Tetragonal Cu4ZnGe2 from first principles

Cu4ZnGe2 was built from Rh4ZnGe2 (P4/mmm; itself a constructed crystal) by replacing Rh by Cu.

Our DFT code relaxed the cell in r2SCAN, with our DFT code's soft PAW datasets, plane waves to 500 eV, Gaussian smearing of 0.1 eV. A copy was also relaxed with PBEsol (our DFT code) and the machine-learned potential PET-OMat-S.

Computing times, on virtual CPUs of a shared AMD EPYC server
Method | k-points | One run
r2SCAN (our DFT code) | 9×9×7 | 39 s on 1 CPU
r2SCAN (GPAW) | 9×9×7 | not given
PBEsol (our DFT code) | 9×9×7 | 27 s on 1 CPU
r2SCAN+SOC (our DFT code) | 9×9×7 | 45 s on 2 CPUs
HSE06 (our DFT code) | 7×7×6 | 38 s on 4 CPUs
HSE03+SOC (our DFT code) | 7×7×6 | 72 s on 16 CPUs
PET-OMat-S | n/a | under 1 s on 1 CPU
One run is the wall time to compute the 7-atom cell from scratch, at fixed geometry with those k-points, plus any analysis of its bands, orbitals and charges, which differs between methods.

The density of states is a broadened average over interpolated bands, and can be 20% or more from the value at the Fermi level itself.

Property | r2SCAN | PBEsol | PET-OMat-S
Formation energy (eV/atom) | 0.089 | 0.055 | 0.071
Volume per atom (Å³) | 13.87 | 13.71 | 14.39
Bulk modulus (GPa) | n/a | 117 | 99
Density of states at E_F (states/eV per atom) | 0.25 | 0.26 | n/a
Highest phonon at Γ (cm⁻¹) | n/a | 253 | 238

It has no band gap in r2SCAN. It has none in HSE06 or HSE03+SOC either.

At 0 K, PET-OMat-S finds a vibration that is very soft or unstable. In r2SCAN it is unstable against its elements.

{"space_group": "P4/mmm (No. 123)", "abc_angstrom": [4.025, 4.025, 5.993], "angles": [90, 90, 90], "sites": [["Zn", "1a", 0, 0, 0], ["Ge", "1b", 0, 0, 0.5], ["Ge", "1c", 0.5, 0.5, 0], ["Cu", "4i", 0, 0.5, 0.2718]]}